Relaxed structures from a DFT study of the reaction N-SiH2I* + H → N-SiHI* + H2 (hydrogen abstraction by a radical; following N-H* + SiH2I2 → N-SiH2I* + HI; the grafted Si is bonded to one NH of the surface) on β-Si3N4(0001) with 6.0 NH2 and 6.0 NH per nm²

They can include metastable forms, forms that only their symmetry keeps from distorting, and reference structures, such as a clean host or a free molecule. Many lattices were held, and may come from another functional. Learned potentials proposed many of the starting structures, and made any amorphous part.

A slab (45 H, 1 I, 69 N and 46 Si atoms, net moment 1 μB), relaxed in r2SCAN+rVV10 with the first 60 atoms held:
161
Lattice="13.1581 0 0 -6.5791 11.3953 0 0 0 25" pbc="T T F"
H 10.907 0.976 6
H 6.859 1.361 6
H 1.971 1.461 6
H 4.328 4.775 6
H 0.28 5.159 6
H 8.55 5.26 6
H -2.251 8.573 6
H 6.859 8.958 6
H 1.971 9.058 6
H 4.546 1.866 6.36
H -0.657 2.727 6.36
H 9.268 3.005 6.359
H -2.033 5.664 6.36
H 5.922 6.525 6.36
H 2.69 6.803 6.359
H 4.546 9.463 6.36
H -0.657 10.323 6.36
H -3.89 10.602 6.359
N 8.772 0 7.197
Si 10.487 0.212 7.197
Si 7.731 1.378 7.197
Si 1.52 2.207 7.197
N -0.203 2.392 7.197
N 4.609 2.426 7.197
N 8.752 2.779 7.197
N 2.193 3.798 7.197
Si 3.908 4.011 7.197
Si 1.152 5.177 7.197
Si 8.099 6.006 7.197
N -1.97 6.225 7.197
N 6.376 6.19 7.197
N 2.173 6.577 7.197
N -4.386 7.597 7.197
Si -2.672 7.809 7.197
Si 7.731 8.975 7.197
Si 1.52 9.804 7.197
N -0.203 9.989 7.197
N 4.609 10.023 7.197
N -4.406 10.375 7.197
N 4.386 0 8.649
N 10.985 1.02 8.649
N 1.97 1.372 8.649
N 6.782 1.406 8.649
Si 5.059 1.591 8.649
Si -1.152 2.42 8.649
Si 9.251 3.586 8.649
N -2.193 3.798 8.649
N 4.406 4.818 8.649
N 0.203 5.205 8.649
N 8.549 5.171 8.649
Si -1.52 5.39 8.649
Si 5.427 6.218 8.649
Si 2.672 7.384 8.649
N 4.386 7.597 8.649
N -2.173 8.617 8.649
N 1.97 8.969 8.649
N 6.782 9.003 8.649
Si 5.059 9.188 8.649
Si -1.152 10.017 8.649
Si -3.908 11.183 8.649
Si 10.491 0.203 10.102
Si 7.737 1.39 10.103
Si 1.505 2.207 10.102
N -0.22 2.391 10.095
N 4.619 2.414 10.095
N 8.759 2.792 10.094
N 2.192 3.799 10.132
Si 3.914 3.998 10.101
Si 1.158 5.189 10.102
Si 8.086 6.006 10.102
N -1.961 6.212 10.094
N 6.361 6.19 10.094
N 2.182 6.591 10.095
N -4.384 7.596 10.13
Si -2.664 7.797 10.102
Si 7.741 8.985 10.1
Si 1.504 9.803 10.101
N -0.22 9.987 10.095
N 4.617 10.012 10.094
N -4.399 10.389 10.094
N 2.191 11.393 10.134
Si 5.082 9.186 11.548
N 4.384 0.001 11.645
N 10.982 1.007 11.555
N 1.95 1.376 11.556
N 6.797 1.417 11.556
Si 5.078 1.586 11.556
Si -1.165 2.409 11.557
Si 9.245 3.6 11.556
N -2.194 3.799 11.647
N 4.408 4.804 11.555
N 0.214 5.223 11.556
N 8.53 5.173 11.556
Si -1.507 5.386 11.557
Si 5.419 6.206 11.555
Si 2.672 7.4 11.553
N -2.169 8.6 11.557
N 1.949 8.97 11.56
N 6.799 9.009 11.553
Si -1.168 10.007 11.555
Si -3.914 11.2 11.556
N 4.39 7.599 11.651
N -0.158 2.42 12.937
N 4.562 2.452 12.935
N 8.752 2.722 12.936
N 6.423 6.217 12.937
N -2.019 6.252 12.937
N 2.191 6.513 12.941
N -0.162 10.025 12.934
N 4.583 10.07 12.92
N -4.408 10.324 12.938
Si 10.48 0.238 13.026
Si 7.717 1.365 13.028
Si 1.535 2.207 13.02
Si 3.897 4.021 13.015
Si 1.141 5.155 13.018
Si 8.118 6.005 13.021
Si -2.682 7.825 13.023
Si 7.725 8.96 13.018
Si 1.526 9.823 13.011
N 2.193 3.798 13.18
N 8.77 7.596 13.184
N 2.196 11.394 13.195
H 4.149 1.819 13.621
H 9.505 2.686 13.625
H -0.502 3.093 13.624
H -2.437 5.618 13.62
H 2.986 6.391 13.575
H 6.078 6.892 13.621
H -3.649 10.276 13.62
H -0.504 10.699 13.622
H 4.361 9.445 13.687
H 1.785 7.895 14.233
N 10.915 1.13 14.432
N 6.712 1.289 14.418
N 2.102 1.379 14.425
N 4.332 4.938 14.416
N 0.143 5.101 14.424
N 8.678 5.173 14.425
N -2.245 8.729 14.426
N 1.939 8.895 14.422
N 6.724 8.899 14.432
H -0.53 5.845 14.55
H 1.799 0.424 14.561
H 11.892 1.342 14.582
H 6.044 2.031 14.573
H 8.368 4.221 14.568
H 5.315 5.135 14.55
H -1.268 8.938 14.579
H 6.153 9.709 14.638
H 10.446 0.86 15.287
H 7.161 0.988 15.274
H 2.047 1.912 15.283
H 3.9 4.618 15.274
H 0.634 4.896 15.284
H 8.645 5.708 15.282
H -2.695 8.426 15.281
H 7.217 8.598 15.264
Si 2.784 9.202 15.855
H 2.848 7.932 16.636
I 1.759 10.883 17.397

A slab (45 H, 1 I, 69 N and 46 Si atoms, net moment 1 μB), relaxed in r2SCAN+rVV10 with the first 60 atoms held:
161
Lattice="13.1581 0 0 -6.5791 11.3953 0 0 0 25" pbc="T T F"
H 10.907 0.976 6
H 6.859 1.361 6
H 1.971 1.461 6
H 4.328 4.775 6
H 0.28 5.159 6
H 8.55 5.26 6
H -2.251 8.573 6
H 6.859 8.958 6
H 1.971 9.058 6
H 4.546 1.866 6.36
H -0.657 2.727 6.36
H 9.268 3.005 6.359
H -2.033 5.664 6.36
H 5.922 6.525 6.36
H 2.69 6.803 6.359
H 4.546 9.463 6.36
H -0.657 10.323 6.36
H -3.89 10.602 6.359
N 8.772 0 7.197
Si 10.487 0.212 7.197
Si 7.731 1.378 7.197
Si 1.52 2.207 7.197
N -0.203 2.392 7.197
N 4.609 2.426 7.197
N 8.752 2.779 7.197
N 2.193 3.798 7.197
Si 3.908 4.011 7.197
Si 1.152 5.177 7.197
Si 8.099 6.006 7.197
N -1.97 6.225 7.197
N 6.376 6.19 7.197
N 2.173 6.577 7.197
N -4.386 7.597 7.197
Si -2.672 7.809 7.197
Si 7.731 8.975 7.197
Si 1.52 9.804 7.197
N -0.203 9.989 7.197
N 4.609 10.023 7.197
N -4.406 10.375 7.197
N 4.386 0 8.649
N 10.985 1.02 8.649
N 1.97 1.372 8.649
N 6.782 1.406 8.649
Si 5.059 1.591 8.649
Si -1.152 2.42 8.649
Si 9.251 3.586 8.649
N -2.193 3.798 8.649
N 4.406 4.818 8.649
N 0.203 5.205 8.649
N 8.549 5.171 8.649
Si -1.52 5.39 8.649
Si 5.427 6.218 8.649
Si 2.672 7.384 8.649
N 4.386 7.597 8.649
N -2.173 8.617 8.649
N 1.97 8.969 8.649
N 6.782 9.003 8.649
Si 5.059 9.188 8.649
Si -1.152 10.017 8.649
Si -3.908 11.183 8.649
Si 10.493 0.201 10.103
Si 7.738 1.39 10.104
Si 1.505 2.208 10.102
N -0.22 2.392 10.094
N 4.619 2.414 10.095
N 8.76 2.792 10.094
N 2.193 3.799 10.132
Si 3.914 3.999 10.102
Si 1.158 5.189 10.102
Si 8.087 6.007 10.102
N -1.961 6.212 10.094
N 6.361 6.19 10.093
N 2.183 6.59 10.095
N -4.386 7.597 10.131
Si -2.665 7.797 10.102
Si 7.739 8.988 10.102
Si 1.505 9.804 10.099
N -0.219 9.988 10.093
N 4.616 10.009 10.096
N -4.4 10.39 10.094
N 2.193 11.393 10.136
Si -1.169 10.009 11.549
N 4.383 0.003 11.642
N 10.989 1.002 11.556
N 1.952 1.378 11.555
N 6.797 1.418 11.558
Si 5.077 1.587 11.556
Si -1.164 2.409 11.556
Si 9.245 3.601 11.557
N -2.194 3.798 11.647
N 4.411 4.803 11.555
N 0.216 5.226 11.558
N 8.531 5.175 11.555
Si -1.506 5.386 11.557
Si 5.421 6.205 11.555
Si 2.675 7.398 11.552
N 4.391 7.597 11.649
N -2.167 8.6 11.555
N 1.951 8.968 11.555
N 6.797 9.018 11.557
Si 5.079 9.186 11.557
Si -3.915 11.201 11.556
N -0.153 2.43 12.932
N 4.569 2.451 12.94
N 8.751 2.725 12.938
N 6.424 6.219 12.937
N -2.019 6.251 12.937
N 2.194 6.518 12.945
N -0.161 10.035 12.924
N 4.559 10.055 12.936
N -4.406 10.325 12.938
Si 10.48 0.236 13.026
Si 7.72 1.367 13.027
Si 1.539 2.211 13.019
Si 3.904 4.021 13.018
Si 1.146 5.158 13.02
Si 8.119 6.007 13.02
Si -2.681 7.826 13.019
Si 7.726 8.962 13.022
Si 1.529 9.823 13
N 8.773 0 13.195
N 2.198 3.8 13.18
N -4.385 7.598 13.181
H 4.151 1.818 13.624
H 9.51 2.676 13.622
H -0.495 3.105 13.617
H -2.445 5.619 13.617
H 2.99 6.397 13.579
H 6.086 6.904 13.615
H -3.649 10.282 13.622
H -0.499 10.716 13.606
H 4.248 9.423 13.67
H 1.792 7.899 14.233
N 10.916 1.162 14.41
N 6.727 1.279 14.433
N 2.101 1.38 14.424
N 4.337 4.937 14.417
N 0.147 5.102 14.423
N 8.683 5.176 14.424
N -2.236 8.732 14.419
N 1.946 8.902 14.415
N 6.727 8.885 14.427
H 11.899 1.37 14.526
H 5.317 5.152 14.547
H -0.54 5.835 14.543
H -1.256 8.947 14.545
H 1.786 0.429 14.56
H 6.061 2.017 14.61
H 8.378 4.222 14.563
H 6.092 9.648 14.622
H 10.516 0.827 15.278
H 7.199 0.976 15.276
H 2.036 1.916 15.281
H 3.913 4.615 15.277
H 0.634 4.903 15.287
H 8.637 5.71 15.282
H -2.661 8.419 15.282
H 7.199 8.588 15.27
Si 1.859 9.403 16.03
H 1.293 8.308 16.871
I 4.05 9.892 17.134

A slab (45 H, 1 I, 69 N and 46 Si atoms, net moment 1 μB), relaxed in r2SCAN+rVV10 with the first 60 atoms held:
161
Lattice="13.1581 0 0 -6.5791 11.3953 0 0 0 25" pbc="T T F"
H 10.907 0.976 6
H 6.859 1.361 6
H 1.971 1.461 6
H 4.328 4.775 6
H 0.28 5.159 6
H 8.55 5.26 6
H -2.251 8.573 6
H 6.859 8.958 6
H 1.971 9.058 6
H 4.546 1.866 6.36
H -0.657 2.727 6.36
H 9.268 3.005 6.359
H -2.033 5.664 6.36
H 5.922 6.525 6.36
H 2.69 6.803 6.359
H 4.546 9.463 6.36
H -0.657 10.323 6.36
H -3.89 10.602 6.359
N 8.772 0 7.197
Si 10.487 0.212 7.197
Si 7.731 1.378 7.197
Si 1.52 2.207 7.197
N -0.203 2.392 7.197
N 4.609 2.426 7.197
N 8.752 2.779 7.197
N 2.193 3.798 7.197
Si 3.908 4.011 7.197
Si 1.152 5.177 7.197
Si 8.099 6.006 7.197
N -1.97 6.225 7.197
N 6.376 6.19 7.197
N 2.173 6.577 7.197
N -4.386 7.597 7.197
Si -2.672 7.809 7.197
Si 7.731 8.975 7.197
Si 1.52 9.804 7.197
N -0.203 9.989 7.197
N 4.609 10.023 7.197
N -4.406 10.375 7.197
N 4.386 0 8.649
N 10.985 1.02 8.649
N 1.97 1.372 8.649
N 6.782 1.406 8.649
Si 5.059 1.591 8.649
Si -1.152 2.42 8.649
Si 9.251 3.586 8.649
N -2.193 3.798 8.649
N 4.406 4.818 8.649
N 0.203 5.205 8.649
N 8.549 5.171 8.649
Si -1.52 5.39 8.649
Si 5.427 6.218 8.649
Si 2.672 7.384 8.649
N 4.386 7.597 8.649
N -2.173 8.617 8.649
N 1.97 8.969 8.649
N 6.782 9.003 8.649
Si 5.059 9.188 8.649
Si -1.152 10.017 8.649
Si -3.908 11.183 8.649
N 8.772 -0.001 10.137
Si 10.494 0.201 10.103
Si 7.738 1.391 10.104
Si 1.505 2.208 10.102
N -0.22 2.391 10.095
N 4.62 2.414 10.095
N 8.76 2.792 10.095
N 2.193 3.798 10.131
Si 3.914 3.998 10.102
Si 1.158 5.188 10.102
Si 8.086 6.007 10.102
N -1.962 6.212 10.094
N 6.361 6.19 10.094
N 2.182 6.59 10.093
N -4.386 7.597 10.132
Si -2.665 7.797 10.102
Si 7.739 8.988 10.102
Si 1.504 9.805 10.097
N -0.219 9.989 10.093
N 4.617 10.01 10.095
N -4.399 10.39 10.095
N 4.384 0.003 11.645
N 10.99 1.001 11.559
N 1.951 1.378 11.556
N 6.798 1.418 11.559
Si 5.077 1.588 11.558
Si -1.163 2.409 11.558
Si 9.245 3.602 11.557
N -2.194 3.798 11.647
N 4.411 4.802 11.555
N 0.215 5.223 11.557
N 8.532 5.175 11.556
Si -1.506 5.386 11.556
Si 5.42 6.204 11.556
Si 2.674 7.397 11.551
N 4.39 7.597 11.647
N -2.168 8.6 11.555
N 1.951 8.97 11.551
N 6.797 9.018 11.556
Si 5.079 9.184 11.554
Si -1.169 10.008 11.551
Si -3.914 11.201 11.557
N -0.154 2.428 12.937
N 4.569 2.454 12.939
N 8.754 2.723 12.937
N 6.425 6.22 12.936
N -2.019 6.252 12.936
N 2.189 6.517 12.939
N -0.16 10.027 12.928
N 4.559 10.052 12.933
N -4.404 10.324 12.938
Si 10.481 0.233 13.027
Si 7.72 1.368 13.029
Si 1.54 2.211 13.021
Si 3.902 4.024 13.021
Si 1.144 5.158 13.019
Si 8.119 6.007 13.021
Si -2.68 7.826 13.021
Si 7.726 8.961 13.021
Si 1.529 9.822 12.995
N 2.197 3.801 13.178
N -4.385 7.598 13.184
N 2.195 11.394 13.204
H 4.151 1.822 13.624
H 9.508 2.685 13.625
H -0.49 3.112 13.618
H -2.435 5.619 13.621
H 2.978 6.412 13.585
H 6.08 6.893 13.621
H -3.646 10.278 13.62
H -0.502 10.699 13.617
H 4.23 9.412 13.651
H 1.767 7.906 14.25
N 10.923 1.143 14.422
N 6.722 1.29 14.431
N 2.106 1.381 14.423
N 4.33 4.942 14.415
N 0.146 5.104 14.425
N 8.68 5.175 14.425
N -2.238 8.729 14.424
N 1.983 8.899 14.396
N 6.721 8.897 14.427
H 11.9 1.374 14.54
H -0.527 5.851 14.539
H 1.8 0.428 14.562
H 6.05 2.028 14.59
H 8.365 4.225 14.566
H 5.303 5.159 14.579
H -1.259 8.935 14.568
H 6.101 9.679 14.592
H 10.506 0.827 15.287
H 7.181 1.002 15.285
H 2.057 1.917 15.28
H 3.843 4.714 15.271
H 0.656 4.948 15.287
H 8.638 5.711 15.281
H -2.677 8.421 15.281
H 7.21 8.64 15.275
Si 2.167 9.423 16
H 3.41 10.246 16.167
I 2.474 7.408 17.414

A slab (45 H, 1 I, 69 N and 46 Si atoms, net moment 1 μB), relaxed in r2SCAN+rVV10 with the first 60 atoms held:
161
Lattice="13.1581 0 0 -6.5791 11.3953 0 0 0 25" pbc="T T F"
H 10.907 0.976 6
H 6.859 1.361 6
H 1.971 1.461 6
H 4.328 4.775 6
H 0.28 5.159 6
H 8.55 5.26 6
H -2.251 8.573 6
H 6.859 8.958 6
H 1.971 9.058 6
H 4.546 1.866 6.36
H -0.657 2.727 6.36
H 9.268 3.005 6.359
H -2.033 5.664 6.36
H 5.922 6.525 6.36
H 2.69 6.803 6.359
H 4.546 9.463 6.36
H -0.657 10.323 6.36
H -3.89 10.602 6.359
N 8.772 0 7.197
Si 10.487 0.212 7.197
Si 7.731 1.378 7.197
Si 1.52 2.207 7.197
N -0.203 2.392 7.197
N 4.609 2.426 7.197
N 8.752 2.779 7.197
N 2.193 3.798 7.197
Si 3.908 4.011 7.197
Si 1.152 5.177 7.197
Si 8.099 6.006 7.197
N -1.97 6.225 7.197
N 6.376 6.19 7.197
N 2.173 6.577 7.197
N -4.386 7.597 7.197
Si -2.672 7.809 7.197
Si 7.731 8.975 7.197
Si 1.52 9.804 7.197
N -0.203 9.989 7.197
N 4.609 10.023 7.197
N -4.406 10.375 7.197
N 4.386 0 8.649
N 10.985 1.02 8.649
N 1.97 1.372 8.649
N 6.782 1.406 8.649
Si 5.059 1.591 8.649
Si -1.152 2.42 8.649
Si 9.251 3.586 8.649
N -2.193 3.798 8.649
N 4.406 4.818 8.649
N 0.203 5.205 8.649
N 8.549 5.171 8.649
Si -1.52 5.39 8.649
Si 5.427 6.218 8.649
Si 2.672 7.384 8.649
N 4.386 7.597 8.649
N -2.173 8.617 8.649
N 1.97 8.969 8.649
N 6.782 9.003 8.649
Si 5.059 9.188 8.649
Si -1.152 10.017 8.649
Si -3.908 11.183 8.649
Si 10.492 0.201 10.103
Si 7.738 1.391 10.103
Si 1.504 2.207 10.103
N -0.221 2.39 10.096
N 4.618 2.414 10.094
N 8.761 2.791 10.093
N 2.192 3.798 10.132
Si 3.913 3.998 10.101
Si 1.158 5.188 10.102
Si 8.087 6.007 10.102
N -1.961 6.212 10.094
N 6.361 6.19 10.093
N 2.183 6.589 10.093
N -4.385 7.597 10.131
Si -2.664 7.798 10.103
Si 7.74 8.987 10.101
Si 1.503 9.803 10.1
N -0.22 9.988 10.095
N 4.617 10.01 10.094
N -4.4 10.39 10.094
N 2.192 11.393 10.136
Si 2.674 7.398 11.549
N 4.383 0.002 11.642
N 10.986 1.001 11.56
N 1.948 1.377 11.557
N 6.797 1.421 11.556
Si 5.078 1.586 11.555
Si -1.165 2.407 11.558
Si 9.247 3.602 11.555
N -2.192 3.799 11.645
N 4.409 4.803 11.554
N 0.216 5.227 11.557
N 8.532 5.174 11.555
Si -1.506 5.387 11.557
Si 5.42 6.205 11.554
N 4.39 7.598 11.646
N -2.169 8.599 11.557
N 1.945 8.967 11.558
N 6.797 9.016 11.555
Si 5.079 9.185 11.552
Si -1.169 10.007 11.554
Si -3.915 11.2 11.556
N -0.159 2.423 12.939
N 4.559 2.451 12.933
N 8.757 2.723 12.933
N 6.424 6.219 12.935
N -2.018 6.252 12.937
N 2.203 6.511 12.942
N -0.166 10.029 12.935
N 4.56 10.054 12.929
N -4.404 10.323 12.938
Si 10.473 0.231 13.027
Si 7.718 1.371 13.029
Si 1.535 2.208 13.021
Si 3.898 4.019 13.014
Si 1.143 5.158 13.02
Si 8.12 6.006 13.02
Si -2.68 7.826 13.025
Si 7.726 8.96 13.018
Si 1.522 9.821 13.007
N 8.767 -0.001 13.198
N 2.193 3.799 13.18
N -4.386 7.597 13.182
H 4.149 1.817 13.62
H 9.506 2.688 13.626
H -0.502 3.096 13.625
H -2.431 5.619 13.623
H 3.009 6.367 13.559
H 6.084 6.899 13.617
H 4.233 9.415 13.647
H -3.643 10.272 13.617
H -0.509 10.704 13.621
H 1.906 7.878 14.176
N 10.913 1.123 14.434
N 6.714 1.312 14.417
N 2.101 1.378 14.424
N 4.333 4.938 14.412
N 0.146 5.109 14.425
N 8.678 5.173 14.424
N -2.247 8.729 14.427
N 1.981 8.885 14.395
N 6.722 8.896 14.427
H 5.314 5.145 14.545
H 1.803 0.422 14.556
H 11.892 1.334 14.575
H 6.042 2.048 14.574
H 8.365 4.223 14.569
H -0.521 5.859 14.553
H -1.273 8.95 14.588
H 6.108 9.683 14.592
H 10.468 0.811 15.288
H 7.121 0.969 15.276
H 2.047 1.908 15.284
H 3.9 4.629 15.273
H 0.64 4.906 15.284
H 8.643 5.71 15.281
H -2.699 8.44 15.284
H 7.224 8.652 15.271
Si 2.304 9.275 16.004
H 2.658 8.022 16.732
I 0.37 10.215 17.284

A slab (45 H, 1 I, 69 N and 46 Si atoms, net moment 1 μB), relaxed in r2SCAN+rVV10 with the first 60 atoms held:
161
Lattice="13.1581 0 0 -6.5791 11.3953 0 0 0 25" pbc="T T F"
H 10.907 0.976 6
H 6.859 1.361 6
H 1.971 1.461 6
H 4.328 4.775 6
H 0.28 5.159 6
H 8.55 5.26 6
H -2.251 8.573 6
H 6.859 8.958 6
H 1.971 9.058 6
H 4.546 1.866 6.36
H -0.657 2.727 6.36
H 9.268 3.005 6.359
H -2.033 5.664 6.36
H 5.922 6.525 6.36
H 2.69 6.803 6.359
H 4.546 9.463 6.36
H -0.657 10.323 6.36
H -3.89 10.602 6.359
N 8.772 0 7.197
Si 10.487 0.212 7.197
Si 7.731 1.378 7.197
Si 1.52 2.207 7.197
N -0.203 2.392 7.197
N 4.609 2.426 7.197
N 8.752 2.779 7.197
N 2.193 3.798 7.197
Si 3.908 4.011 7.197
Si 1.152 5.177 7.197
Si 8.099 6.006 7.197
N -1.97 6.225 7.197
N 6.376 6.19 7.197
N 2.173 6.577 7.197
N -4.386 7.597 7.197
Si -2.672 7.809 7.197
Si 7.731 8.975 7.197
Si 1.52 9.804 7.197
N -0.203 9.989 7.197
N 4.609 10.023 7.197
N -4.406 10.375 7.197
N 4.386 0 8.649
N 10.985 1.02 8.649
N 1.97 1.372 8.649
N 6.782 1.406 8.649
Si 5.059 1.591 8.649
Si -1.152 2.42 8.649
Si 9.251 3.586 8.649
N -2.193 3.798 8.649
N 4.406 4.818 8.649
N 0.203 5.205 8.649
N 8.549 5.171 8.649
Si -1.52 5.39 8.649
Si 5.427 6.218 8.649
Si 2.672 7.384 8.649
N 4.386 7.597 8.649
N -2.173 8.617 8.649
N 1.97 8.969 8.649
N 6.782 9.003 8.649
Si 5.059 9.188 8.649
Si -1.152 10.017 8.649
Si -3.908 11.183 8.649
Si 10.492 0.201 10.103
Si 7.738 1.391 10.103
Si 1.504 2.207 10.103
N -0.22 2.391 10.096
N 4.617 2.413 10.094
N 8.761 2.791 10.094
N 2.192 3.798 10.131
Si 3.913 3.998 10.101
Si 1.158 5.188 10.103
Si 8.086 6.007 10.102
N -1.961 6.212 10.094
N 6.361 6.19 10.093
N 2.183 6.589 10.094
N -4.385 7.597 10.13
Si -2.664 7.797 10.103
Si 7.74 8.987 10.101
Si 1.504 9.804 10.1
N -0.219 9.988 10.094
N 4.617 10.01 10.095
N -4.4 10.39 10.094
N 2.192 11.393 10.134
N 4.383 0.003 11.641
N 10.989 1.001 11.558
N 1.949 1.377 11.557
N 6.795 1.421 11.556
Si 5.076 1.587 11.556
Si -1.164 2.408 11.559
Si 9.246 3.603 11.556
N -2.193 3.798 11.646
N 4.411 4.801 11.555
N 0.216 5.224 11.558
N 8.531 5.175 11.555
Si -1.506 5.387 11.557
Si 5.42 6.204 11.555
Si 2.674 7.397 11.551
N 4.391 7.597 11.647
N -2.169 8.6 11.556
N 1.948 8.968 11.558
N 6.798 9.017 11.555
Si 5.08 9.184 11.552
Si -1.17 10.008 11.552
Si -3.915 11.201 11.556
N -0.16 2.422 12.94
N 4.565 2.451 12.938
N 8.751 2.726 12.936
N 6.425 6.219 12.936
N -2.017 6.253 12.935
N 2.199 6.514 12.943
N -0.163 10.031 12.929
N 4.561 10.052 12.93
N -4.403 10.324 12.938
Si 10.476 0.23 13.023
Si 7.718 1.369 13.024
Si 1.535 2.21 13.021
Si 3.899 4.019 13.016
Si 1.143 5.159 13.021
Si 8.121 6.007 13.021
Si -2.679 7.826 13.023
Si 7.727 8.961 13.019
Si 1.524 9.826 13.002
N 8.771 0.003 13.183
N 2.194 3.799 13.178
N -4.385 7.598 13.181
H 4.146 1.818 13.622
H 9.503 2.69 13.625
H -0.501 3.097 13.626
H -2.421 5.621 13.627
H 3.002 6.379 13.567
H 6.084 6.897 13.618
H -3.643 10.273 13.618
H -0.51 10.696 13.621
H 4.241 9.414 13.652
H 1.875 7.901 14.206
N 10.91 1.119 14.433
N 6.722 1.289 14.427
N 2.103 1.38 14.424
N 4.332 4.939 14.414
N 0.147 5.107 14.428
N 8.679 5.176 14.426
N -2.239 8.728 14.426
N 1.962 8.906 14.411
N 6.723 8.895 14.427
H 1.804 0.423 14.555
H 11.885 1.333 14.589
H 6.055 2.029 14.589
H 8.364 4.227 14.573
H 5.311 5.148 14.553
H -0.506 5.869 14.56
H -1.257 8.909 14.583
H 6.107 9.679 14.596
H 10.438 0.845 15.285
H 7.188 1 15.277
H 2.046 1.909 15.284
H 3.889 4.641 15.274
H 0.653 4.924 15.285
H 8.651 5.715 15.281
H -2.678 8.413 15.282
H 7.218 8.639 15.272
Si 2.18 9.334 16.031
H 1.972 10.805 16.201
I 0.517 8.19 17.496
